Relaxed structures from a DFT study of the fcc Cu(111) / CsCl-type NiAl(110) junction

They can include metastable forms and reference structures, such as a clean host or a free molecule. Learned potentials proposed many of the starting structures, and made any amorphous part.

The stack (Al45Cu100Ni45), relaxed in r2SCAN under constraints:
190
Lattice="8.6749 0 0 0 12.3959 0 0 0 32" pbc="T T F"
Cu 1.506 0 6.5
Cu 5.844 0 6.5
Cu 3.675 1.24 6.5
Cu 8.012 1.24 6.5
Cu 1.506 2.479 6.5
Cu 5.844 2.479 6.5
Cu 3.675 3.719 6.5
Cu 8.012 3.719 6.5
Cu 1.506 4.958 6.5
Cu 5.844 4.958 6.5
Cu 3.675 6.198 6.5
Cu 8.012 6.198 6.5
Cu 1.506 7.438 6.5
Cu 5.844 7.438 6.5
Cu 3.675 8.677 6.5
Cu 8.012 8.677 6.5
Cu 1.506 9.917 6.5
Cu 5.844 9.917 6.5
Cu 3.675 11.156 6.5
Cu 8.012 11.156 6.5
Cu 2.94 0 8.586
Cu 7.277 0 8.586
Cu 0.771 1.24 8.586
Cu 5.109 1.24 8.586
Cu 2.94 2.479 8.586
Cu 7.277 2.479 8.586
Cu 0.771 3.719 8.586
Cu 5.109 3.719 8.586
Cu 2.94 4.958 8.586
Cu 7.277 4.958 8.586
Cu 0.771 6.198 8.586
Cu 5.109 6.198 8.586
Cu 2.94 7.438 8.586
Cu 7.277 7.438 8.586
Cu 0.771 8.677 8.586
Cu 5.109 8.677 8.586
Cu 2.94 9.917 8.586
Cu 7.277 9.917 8.586
Cu 0.771 11.156 8.586
Cu 5.109 11.156 8.586
Cu 2.215 6.202 10.648
Cu 0.04 9.911 10.647
Cu 4.378 0.014 10.676
Cu 2.211 1.247 10.654
Cu 6.54 1.246 10.666
Cu 0.041 2.477 10.659
Cu 4.375 2.493 10.672
Cu 2.213 3.721 10.657
Cu 6.538 3.724 10.666
Cu 0.034 4.961 10.65
Cu 4.376 4.97 10.673
Cu 6.54 6.203 10.679
Cu 0.036 7.433 10.655
Cu 4.379 7.455 10.671
Cu 2.215 8.678 10.659
Cu 6.541 8.688 10.673
Cu 4.373 9.928 10.682
Cu 2.216 11.165 10.653
Cu 6.532 11.164 10.663
Cu 0.04 12.388 10.651
Cu 1.482 0.015 12.725
Cu 7.991 1.207 12.721
Cu 1.489 2.484 12.742
Cu 7.971 3.708 12.719
Cu 1.476 4.969 12.7
Cu 3.658 6.242 12.75
Cu 1.484 7.43 12.723
Cu 7.984 8.66 12.736
Cu 1.496 9.932 12.7
Cu 7.954 11.13 12.712
Cu 5.815 0.013 12.78
Cu 3.64 1.271 12.762
Cu 5.798 2.492 12.767
Cu 3.651 3.747 12.778
Cu 5.802 4.959 12.783
Cu 7.974 6.179 12.756
Cu 5.816 7.451 12.771
Cu 3.64 8.709 12.798
Cu 5.797 9.926 12.784
Cu 3.652 11.193 12.776
Cu 0.742 3.75 14.748
Cu 0.807 8.726 14.735
Cu 0.679 11.154 14.709
Cu 0.75 1.271 14.835
Cu 7.269 2.371 14.754
Cu 2.883 5.087 14.775
Cu 0.707 6.201 14.827
Cu 2.855 0.096 14.854
Cu 5.055 1.235 14.86
Cu 2.917 2.589 14.897
Cu 7.208 4.842 14.873
Cu 5.103 6.205 14.866
Cu 7.292 7.362 14.861
Cu 2.858 7.521 14.888
Cu 5.052 8.638 14.896
Cu 7.219 9.789 14.857
Cu 2.93 10.062 14.9
Cu 5.093 11.186 14.91
Cu 7.28 12.318 14.879
Cu 5.064 3.711 14.987
Al 5.993 0.24 16.988
Ni 8.36 0.941 17.027
Al 2.116 1.555 16.997
Al 6.916 3.045 17.009
Al 3.143 4.289 17.01
Al 7.965 5.784 16.994
Ni 1.729 6.386 17.027
Al 4.082 7.098 16.99
Al 0.133 8.473 17.001
Al 5.026 9.873 17.02
Al 1.252 11.242 17.008
Ni 4.503 2.255 17.054
Ni 0.688 3.654 17.105
Ni 5.569 5.093 17.06
Ni 6.41 7.835 17.061
Ni 2.552 9.073 17.05
Ni 7.499 10.651 17.063
Ni 3.652 11.904 17.061
Ni 1.674 0.212 19.003
Al 4.067 0.905 19.011
Ni 6.463 1.613 18.989
Al 0.2 2.276 19.006
Ni 2.616 2.959 19.006
Al 5.034 3.669 18.994
Ni 7.453 4.376 19.003
Al 1.191 5.051 19
Ni 3.603 5.722 18.99
Al 6.003 6.433 19.013
Ni 8.395 7.119 19.005
Al 2.131 7.773 19.01
Ni 4.548 8.48 19.004
Al 6.958 9.202 18.992
Ni 0.694 9.861 18.987
Al 3.106 10.527 18.989
Ni 5.516 11.253 19.005
Al 7.936 11.957 19.011
Al 5.998 0.229 21.009
Ni 8.408 0.913 21.02
Al 2.142 1.596 21.013
Ni 4.554 2.292 21.008
Al 6.962 2.98 21.005
Ni 0.697 3.667 21.005
Al 3.106 4.353 21.006
Ni 5.513 5.042 21.008
Al 7.927 5.736 21.013
Ni 1.661 6.418 21.018
Al 4.07 7.105 21.009
Ni 6.481 7.807 21.013
Al 0.215 8.492 21.008
Ni 2.631 9.17 21.006
Al 5.034 9.865 21.008
Ni 7.437 10.559 21.007
Al 1.178 11.235 21.007
Ni 3.587 11.922 21.01
Ni 1.661 0.223 23.009
Al 4.071 0.912 23.009
Ni 6.48 1.6 23.009
Al 0.215 2.289 23.009
Ni 2.625 2.978 23.009
Al 5.034 3.666 23.009
Ni 7.444 4.355 23.009
Al 1.179 5.044 23.009
Ni 3.589 5.732 23.009
Al 5.998 6.421 23.009
Ni 8.408 7.11 23.009
Al 2.143 7.798 23.009
Ni 4.553 8.487 23.009
Al 6.962 9.176 23.009
Ni 0.697 9.864 23.009
Al 3.107 10.553 23.009
Ni 5.516 11.242 23.009
Al 7.926 11.93 23.009
Al 5.998 0.223 25.013
Ni 8.408 0.912 25.013
Al 2.143 1.6 25.013
Ni 4.553 2.289 25.013
Al 6.962 2.978 25.013
Ni 0.697 3.666 25.013
Al 3.107 4.355 25.013
Ni 5.516 5.044 25.013
Al 7.926 5.732 25.013
Ni 1.661 6.421 25.013
Al 4.071 7.11 25.013
Ni 6.48 7.798 25.013
Al 0.215 8.487 25.013
Ni 2.625 9.176 25.013
Al 5.034 9.864 25.013
Ni 7.444 10.553 25.013
Al 1.179 11.242 25.013
Ni 3.589 11.93 25.013

The stack (Al45Cu100Ni45), relaxed in r2SCAN under constraints:
190
Lattice="8.6749 0 0 0 12.3959 0 0 0 32" pbc="T T F"
Cu 1.506 0 6.5
Cu 5.844 0 6.5
Cu 3.675 1.24 6.5
Cu 8.012 1.24 6.5
Cu 1.506 2.479 6.5
Cu 5.844 2.479 6.5
Cu 3.675 3.719 6.5
Cu 8.012 3.719 6.5
Cu 1.506 4.958 6.5
Cu 5.844 4.958 6.5
Cu 3.675 6.198 6.5
Cu 8.012 6.198 6.5
Cu 1.506 7.438 6.5
Cu 5.844 7.438 6.5
Cu 3.675 8.677 6.5
Cu 8.012 8.677 6.5
Cu 1.506 9.917 6.5
Cu 5.844 9.917 6.5
Cu 3.675 11.156 6.5
Cu 8.012 11.156 6.5
Cu 2.94 0 8.586
Cu 7.277 0 8.586
Cu 0.771 1.24 8.586
Cu 5.109 1.24 8.586
Cu 2.94 2.479 8.586
Cu 7.277 2.479 8.586
Cu 0.771 3.719 8.586
Cu 5.109 3.719 8.586
Cu 2.94 4.958 8.586
Cu 7.277 4.958 8.586
Cu 0.771 6.198 8.586
Cu 5.109 6.198 8.586
Cu 2.94 7.438 8.586
Cu 7.277 7.438 8.586
Cu 0.771 8.677 8.586
Cu 5.109 8.677 8.586
Cu 2.94 9.917 8.586
Cu 7.277 9.917 8.586
Cu 0.771 11.156 8.586
Cu 5.109 11.156 8.586
Cu 0.039 4.962 10.649
Cu 0.042 9.91 10.646
Cu 0.043 12.387 10.647
Cu 4.375 0.013 10.68
Cu 6.54 1.241 10.66
Cu 2.211 1.251 10.66
Cu 0.043 2.476 10.656
Cu 4.372 2.493 10.673
Cu 2.213 3.725 10.666
Cu 6.539 3.72 10.658
Cu 4.371 4.969 10.675
Cu 2.215 6.207 10.655
Cu 6.542 6.198 10.673
Cu 0.039 7.433 10.654
Cu 4.376 7.453 10.674
Cu 2.213 8.682 10.664
Cu 6.542 8.683 10.668
Cu 4.37 9.927 10.682
Cu 2.215 11.168 10.657
Cu 6.533 11.16 10.658
Cu 1.486 0.027 12.731
Cu 7.996 1.204 12.71
Cu 5.795 2.479 12.75
Cu 7.979 3.71 12.704
Cu 1.483 4.984 12.715
Cu 1.481 7.445 12.736
Cu 7.988 8.659 12.728
Cu 1.496 9.944 12.715
Cu 7.96 11.13 12.704
Cu 3.639 1.27 12.772
Cu 1.487 2.496 12.759
Cu 3.645 3.743 12.796
Cu 5.798 4.945 12.763
Cu 3.654 6.237 12.767
Cu 7.98 6.179 12.751
Cu 5.817 7.436 12.759
Cu 3.634 8.706 12.801
Cu 5.792 9.914 12.764
Cu 3.648 11.186 12.788
Cu 5.813 12.394 12.771
Cu 7.275 2.392 14.71
Cu 0.679 11.212 14.72
Cu 0.737 3.806 14.764
Cu 7.192 4.847 14.831
Cu 2.893 5.072 14.821
Cu 0.706 6.244 14.839
Cu 7.296 7.379 14.843
Cu 0.798 8.776 14.761
Cu 7.211 9.809 14.808
Cu 2.869 0.078 14.86
Cu 5.078 1.189 14.857
Cu 0.743 1.313 14.857
Cu 2.901 2.561 14.925
Cu 5.122 6.159 14.864
Cu 2.854 7.503 14.899
Cu 5.058 8.589 14.869
Cu 2.924 10.039 14.94
Cu 5.09 11.132 14.914
Cu 7.266 12.33 14.853
Cu 5.063 3.65 14.976
Al 6.006 0.057 16.99
Ni 8.396 0.714 17.025
Al 2.144 1.364 17.001
Al 6.935 2.843 17.012
Al 3.163 4.116 17.015
Al 7.999 5.578 16.991
Ni 1.749 6.187 17.036
Al 4.087 6.919 16.986
Al 0.164 8.25 17
Al 5.047 9.709 17.019
Al 1.272 11.016 17.008
Ni 4.521 2.092 17.06
Ni 0.716 3.42 17.094
Ni 5.596 4.926 17.052
Ni 6.416 7.644 17.06
Ni 2.582 8.896 17.057
Ni 7.521 10.442 17.072
Ni 3.656 11.728 17.057
Ni 1.695 0.013 19
Al 4.088 0.717 19.01
Ni 6.482 1.42 18.99
Al 0.221 2.073 19.005
Ni 2.641 2.768 19.009
Al 5.058 3.488 18.994
Ni 7.477 4.179 18.997
Al 1.211 4.845 18.996
Ni 3.62 5.537 18.993
Al 6.024 6.243 19.014
Ni 8.421 6.916 19.006
Al 2.153 7.582 19.011
Ni 4.566 8.294 19
Al 6.978 9.002 18.991
Ni 0.714 9.659 18.991
Al 3.128 10.34 18.994
Ni 5.537 11.065 19.007
Al 7.957 11.758 19.013
Al 6.019 0.037 21.011
Ni 8.431 0.718 21.021
Al 2.163 1.401 21.012
Ni 4.574 2.101 21.008
Al 6.984 2.788 21.005
Ni 0.721 3.47 21.005
Al 3.128 4.161 21.007
Ni 5.532 4.852 21.01
Al 7.948 5.538 21.012
Ni 1.683 6.222 21.016
Al 4.092 6.915 21.01
Ni 6.502 7.612 21.013
Al 0.236 8.295 21.009
Ni 2.651 8.977 21.007
Al 5.055 9.672 21.008
Ni 7.459 10.363 21.008
Al 1.199 11.041 21.007
Ni 3.608 11.731 21.01
Ni 1.682 0.029 23.009
Al 4.092 0.718 23.009
Ni 6.502 1.406 23.009
Al 0.237 2.095 23.009
Ni 2.646 2.784 23.009
Al 5.056 3.472 23.009
Ni 7.466 4.161 23.009
Al 1.2 4.85 23.009
Ni 3.61 5.538 23.009
Al 6.02 6.227 23.009
Ni 8.43 6.916 23.009
Al 2.164 7.604 23.009
Ni 4.574 8.293 23.009
Al 6.984 8.982 23.009
Ni 0.719 9.67 23.009
Al 3.128 10.359 23.009
Ni 5.538 11.048 23.009
Al 7.948 11.736 23.009
Al 6.02 0.029 25.013
Ni 8.43 0.718 25.013
Al 2.164 1.406 25.013
Ni 4.574 2.095 25.013
Al 6.984 2.784 25.013
Ni 0.719 3.472 25.013
Al 3.128 4.161 25.013
Ni 5.538 4.85 25.013
Al 7.948 5.538 25.013
Ni 1.682 6.227 25.013
Al 4.092 6.916 25.013
Ni 6.502 7.604 25.013
Al 0.237 8.293 25.013
Ni 2.646 8.982 25.013
Al 5.056 9.67 25.013
Ni 7.466 10.359 25.013
Al 1.2 11.048 25.013
Ni 3.61 11.736 25.013

The stack (Al45Cu100Ni45), relaxed in r2SCAN under constraints:
190
Lattice="8.6749 0 0 0 12.3959 0 0 0 32" pbc="T T F"
Cu 1.506 0 6.5
Cu 5.844 0 6.5
Cu 3.675 1.24 6.5
Cu 8.012 1.24 6.5
Cu 1.506 2.479 6.5
Cu 5.844 2.479 6.5
Cu 3.675 3.719 6.5
Cu 8.012 3.719 6.5
Cu 1.506 4.958 6.5
Cu 5.844 4.958 6.5
Cu 3.675 6.198 6.5
Cu 8.012 6.198 6.5
Cu 1.506 7.438 6.5
Cu 5.844 7.438 6.5
Cu 3.675 8.677 6.5
Cu 8.012 8.677 6.5
Cu 1.506 9.917 6.5
Cu 5.844 9.917 6.5
Cu 3.675 11.156 6.5
Cu 8.012 11.156 6.5
Cu 2.94 0 8.586
Cu 7.277 0 8.586
Cu 0.771 1.24 8.586
Cu 5.109 1.24 8.586
Cu 2.94 2.479 8.586
Cu 7.277 2.479 8.586
Cu 0.771 3.719 8.586
Cu 5.109 3.719 8.586
Cu 2.94 4.958 8.586
Cu 7.277 4.958 8.586
Cu 0.771 6.198 8.586
Cu 5.109 6.198 8.586
Cu 2.94 7.438 8.586
Cu 7.277 7.438 8.586
Cu 0.771 8.677 8.586
Cu 5.109 8.677 8.586
Cu 2.94 9.917 8.586
Cu 7.277 9.917 8.586
Cu 0.771 11.156 8.586
Cu 5.109 11.156 8.586
Cu 6.548 1.246 10.647
Cu 6.55 6.194 10.647
Cu 6.551 8.67 10.649
Cu 0.042 0.01 10.672
Cu 4.371 -0.001 10.651
Cu 2.2 1.25 10.675
Cu 0.045 2.493 10.662
Cu 4.375 2.478 10.67
Cu 2.206 3.732 10.675
Cu 6.546 3.717 10.655
Cu 0.042 4.967 10.669
Cu 4.372 4.963 10.663
Cu 2.2 6.208 10.679
Cu 4.367 7.44 10.656
Cu 0.044 7.453 10.661
Cu 2.205 8.691 10.68
Cu 0.04 9.93 10.668
Cu 4.373 9.916 10.654
Cu 2.199 11.17 10.671
Cu 6.551 11.156 10.654
Cu 5.814 0.003 12.695
Cu 3.632 1.219 12.749
Cu 7.99 1.273 12.728
Cu 5.817 2.467 12.749
Cu 3.648 3.711 12.749
Cu 7.985 3.737 12.75
Cu 5.818 4.95 12.72
Cu 7.999 6.237 12.728
Cu 5.798 7.417 12.708
Cu 5.831 9.89 12.703
Cu 3.621 11.149 12.731
Cu 1.475 0.022 12.801
Cu 1.481 2.513 12.775
Cu 1.46 4.982 12.801
Cu 3.621 6.191 12.754
Cu 1.478 7.465 12.784
Cu 3.645 8.67 12.76
Cu 7.988 8.71 12.75
Cu 1.466 9.945 12.778
Cu 7.99 11.183 12.773
Cu 5.091 11.1 14.675
Cu 7.224 0.113 14.784
Cu 5.025 1.16 14.82
Cu 0.726 1.327 14.84
Cu 2.961 2.414 14.845
Cu 5.133 3.689 14.817
Cu 7.286 5.087 14.769
Cu 5.021 6.123 14.796
Cu 7.176 7.522 14.765
Cu 5.103 8.648 14.824
Cu 7.222 2.552 14.861
Cu 0.688 3.763 14.919
Cu 2.884 4.845 14.859
Cu 0.757 6.294 14.936
Cu 2.92 7.393 14.903
Cu 0.707 8.728 14.866
Cu 2.916 9.839 14.851
Cu 7.252 10.024 14.883
Cu 0.732 11.222 14.94
Cu 2.903 12.305 14.962
Al 1.128 0.32 17.014
Ni 3.55 1.115 17.041
Al 5.954 1.733 16.988
Ni 8.358 2.366 17.039
Al 2.022 3.116 16.988
Al 6.817 4.405 17.004
Al 3.025 5.911 17.015
Al 7.907 7.186 17.004
Al 3.946 8.629 16.987
Ni 6.343 9.246 17.024
Al 0.094 9.943 17.008
Al 4.912 11.404 17.015
Ni 4.365 3.816 17.066
Ni 0.569 5.108 17.07
Ni 5.506 6.593 17.067
Ni 1.592 7.922 17.051
Ni 2.478 10.691 17.069
Ni 7.38 11.986 17.087
Ni 5.438 0.353 18.994
Al 7.844 1.02 18.999
Ni 1.573 1.723 18.995
Al 3.979 2.419 19.013
Ni 6.381 3.084 19.007
Al 0.112 3.765 19.01
Ni 2.526 4.481 19
Al 4.941 5.176 18.99
Ni 7.353 5.834 18.994
Al 1.092 6.53 19
Ni 3.497 7.248 19.007
Al 5.912 7.926 19.014
Ni 8.324 8.587 19.002
Al 2.043 9.296 19.008
Ni 4.44 9.99 18.988
Al 6.854 10.642 18.999
Ni 0.601 11.348 19.01
Al 3.021 12.071 18.994
Al 1.086 0.341 21.008
Ni 3.489 1.032 21.012
Al 5.905 1.715 21.013
Ni 8.318 2.401 21.016
Al 2.051 3.097 21.01
Ni 4.461 3.791 21.012
Al 6.869 4.472 21.009
Ni 0.607 5.158 21.006
Al 3.014 5.852 21.009
Ni 5.418 6.539 21.009
Al 7.831 7.22 21.009
Ni 1.566 7.914 21.013
Al 3.978 8.612 21.011
Ni 6.391 9.292 21.019
Al 0.121 9.977 21.011
Ni 2.53 10.678 21.006
Al 4.941 11.361 21.003
Ni 7.353 12.041 21.004
Ni 5.423 0.341 23.009
Al 7.832 1.029 23.009
Ni 1.567 1.718 23.009
Al 3.977 2.407 23.009
Ni 6.386 3.095 23.009
Al 0.121 3.784 23.009
Ni 2.531 4.473 23.009
Al 4.941 5.161 23.009
Ni 7.35 5.85 23.009
Al 1.085 6.539 23.009
Ni 3.495 7.227 23.009
Al 5.905 7.916 23.009
Ni 8.314 8.604 23.009
Al 2.049 9.293 23.009
Ni 4.459 9.982 23.009
Al 6.868 10.67 23.009
Ni 0.603 11.359 23.009
Al 3.013 12.048 23.009
Al 1.085 0.341 25.013
Ni 3.495 1.029 25.013
Al 5.905 1.718 25.013
Ni 8.314 2.407 25.013
Al 2.049 3.095 25.013
Ni 4.459 3.784 25.013
Al 6.868 4.473 25.013
Ni 0.603 5.161 25.013
Al 3.013 5.85 25.013
Ni 5.423 6.539 25.013
Al 7.832 7.227 25.013
Ni 1.567 7.916 25.013
Al 3.977 8.604 25.013
Ni 6.386 9.293 25.013
Al 0.121 9.982 25.013
Ni 2.531 10.67 25.013
Al 4.941 11.359 25.013
Ni 7.35 12.048 25.013

The stack (Al45Cu99Ni45), relaxed in r2SCAN under constraints:
189
Lattice="8.6749 0 0 0 12.3959 0 0 0 32" pbc="T T F"
Cu 1.506 0 6.5
Cu 5.844 0 6.5
Cu 3.675 1.24 6.5
Cu 8.012 1.24 6.5
Cu 1.506 2.479 6.5
Cu 5.844 2.479 6.5
Cu 3.675 3.719 6.5
Cu 8.012 3.719 6.5
Cu 1.506 4.958 6.5
Cu 5.844 4.958 6.5
Cu 3.675 6.198 6.5
Cu 8.012 6.198 6.5
Cu 1.506 7.438 6.5
Cu 5.844 7.438 6.5
Cu 3.675 8.677 6.5
Cu 8.012 8.677 6.5
Cu 1.506 9.917 6.5
Cu 5.844 9.917 6.5
Cu 3.675 11.156 6.5
Cu 8.012 11.156 6.5
Cu 2.94 0 8.586
Cu 7.277 0 8.586
Cu 0.771 1.24 8.586
Cu 5.109 1.24 8.586
Cu 2.94 2.479 8.586
Cu 7.277 2.479 8.586
Cu 0.771 3.719 8.586
Cu 5.109 3.719 8.586
Cu 2.94 4.958 8.586
Cu 7.277 4.958 8.586
Cu 0.771 6.198 8.586
Cu 5.109 6.198 8.586
Cu 2.94 7.438 8.586
Cu 7.277 7.438 8.586
Cu 0.771 8.677 8.586
Cu 5.109 8.677 8.586
Cu 2.94 9.917 8.586
Cu 7.277 9.917 8.586
Cu 0.771 11.156 8.586
Cu 5.109 11.156 8.586
Cu 2.198 1.239 10.645
Cu 2.203 11.158 10.65
Cu 0.024 0.007 10.664
Cu 4.376 0.006 10.652
Cu 6.54 1.26 10.663
Cu 0.035 2.489 10.666
Cu 4.378 2.484 10.654
Cu 2.209 3.719 10.667
Cu 6.551 3.736 10.67
Cu 0.044 4.971 10.678
Cu 4.388 4.962 10.665
Cu 2.213 6.188 10.664
Cu 6.556 6.21 10.675
Cu 0.034 7.448 10.664
Cu 4.382 7.442 10.653
Cu 2.208 8.671 10.658
Cu 6.546 8.694 10.667
Cu 0.032 9.927 10.664
Cu 4.373 9.915 10.66
Cu 6.535 11.171 10.67
Cu 5.81 0.057 12.747
Cu 3.62 1.252 12.713
Cu 1.473 2.465 12.736
Cu 3.656 3.738 12.739
Cu 3.658 6.183 12.736
Cu 1.475 7.393 12.722
Cu 5.826 7.473 12.739
Cu 1.48 9.893 12.715
Cu 3.641 11.166 12.714
Cu 1.442 12.38 12.722
Cu 7.969 1.258 12.755
Cu 5.799 2.534 12.761
Cu 7.98 3.74 12.763
Cu 1.501 4.934 12.793
Cu 5.827 4.994 12.781
Cu 7.999 6.206 12.791
Cu 3.646 8.655 12.754
Cu 7.987 8.7 12.765
Cu 5.799 9.947 12.763
Cu 7.95 11.17 12.769
Cu 2.823 0 14.766
Cu 4.955 1.386 14.799
Cu 7.188 2.472 14.83
Cu 2.91 2.611 14.787
Cu 0.719 3.602 14.813
Cu 5.073 6.343 14.804
Cu 2.858 7.282 14.791
Cu 7.269 7.482 14.838
Cu 0.839 8.563 14.8
Cu 2.965 9.939 14.782
Cu 0.7 11.004 14.794
Cu 5.083 11.328 14.804
Cu 7.261 0.04 14.905
Cu 0.734 1.169 14.856
Cu 4.994 3.915 14.905
Cu 7.221 4.967 14.919
Cu 0.751 6.035 14.913
Cu 5.041 8.761 14.864
Cu 7.191 9.909 14.9
Al 2.861 4.967 16.608
Al 1.857 2.23 16.936
Al 3.875 7.712 16.938
Al 8.597 9.135 16.948
Ni 3.445 0.149 17.041
Al 5.813 0.793 16.954
Ni 8.155 1.555 17.006
Ni 4.264 2.836 16.973
Al 6.689 3.578 16.972
Ni 0.417 4.355 17.031
Ni 5.3 5.581 17.032
Al 7.709 6.357 16.977
Ni 1.472 7.098 16.983
Ni 6.257 8.387 17.009
Ni 2.279 9.791 17.04
Al 4.756 10.396 16.975
Ni 7.196 11.16 17.041
Al 0.964 11.937 16.972
Ni 6.239 2.201 18.95
Ni 2.377 3.643 18.879
Al 4.773 4.246 18.938
Al 0.953 5.689 18.94
Ni 3.35 6.294 18.881
Al 7.695 0.156 18.961
Ni 1.424 0.867 18.959
Al 3.828 1.538 18.963
Al 8.648 2.921 18.952
Ni 7.2 4.967 18.962
Al 5.753 7.016 18.951
Ni 8.163 7.736 18.951
Al 1.899 8.401 18.965
Ni 4.302 9.072 18.963
Al 6.708 9.78 18.965
Ni 0.447 10.486 18.955
Al 2.862 11.167 18.953
Ni 5.279 11.846 18.957
Al 1.907 2.24 20.945
Al 2.863 4.968 20.94
Al 3.819 7.697 20.946
Ni 3.344 0.156 20.958
Al 5.758 0.835 20.96
Ni 8.173 1.533 20.961
Ni 4.32 2.902 20.966
Al 6.721 3.588 20.958
Ni 0.45 4.294 20.954
Ni 5.275 5.643 20.953
Al 7.679 6.349 20.958
Ni 1.405 7.035 20.966
Ni 6.228 8.403 20.962
Al 8.644 9.103 20.96
Ni 2.383 9.782 20.958
Al 4.787 10.475 20.96
Ni 7.201 11.167 20.956
Al 0.939 11.859 20.959
Al 7.682 0.148 22.957
Ni 1.417 0.837 22.957
Al 3.827 1.525 22.957
Ni 6.236 2.214 22.957
Al 8.646 2.903 22.957
Ni 2.381 3.591 22.957
Al 4.79 4.28 22.957
Ni 7.2 4.969 22.957
Al 0.935 5.657 22.957
Ni 3.345 6.346 22.957
Al 5.754 7.035 22.957
Ni 8.164 7.723 22.957
Al 1.899 8.412 22.957
Ni 4.309 9.101 22.957
Al 6.718 9.789 22.957
Ni 0.453 10.478 22.957
Al 2.863 11.167 22.957
Ni 5.272 11.855 22.957
Ni 3.345 0.148 24.96
Al 5.754 0.837 24.96
Ni 8.164 1.525 24.96
Al 1.899 2.214 24.96
Ni 4.309 2.903 24.96
Al 6.718 3.591 24.96
Ni 0.453 4.28 24.96
Al 2.863 4.969 24.96
Ni 5.272 5.657 24.96
Al 7.682 6.346 24.96
Ni 1.417 7.035 24.96
Al 3.827 7.723 24.96
Ni 6.236 8.412 24.96
Al 8.646 9.101 24.96
Ni 2.381 9.789 24.96
Al 4.79 10.478 24.96
Ni 7.2 11.167 24.96
Al 0.935 11.855 24.96
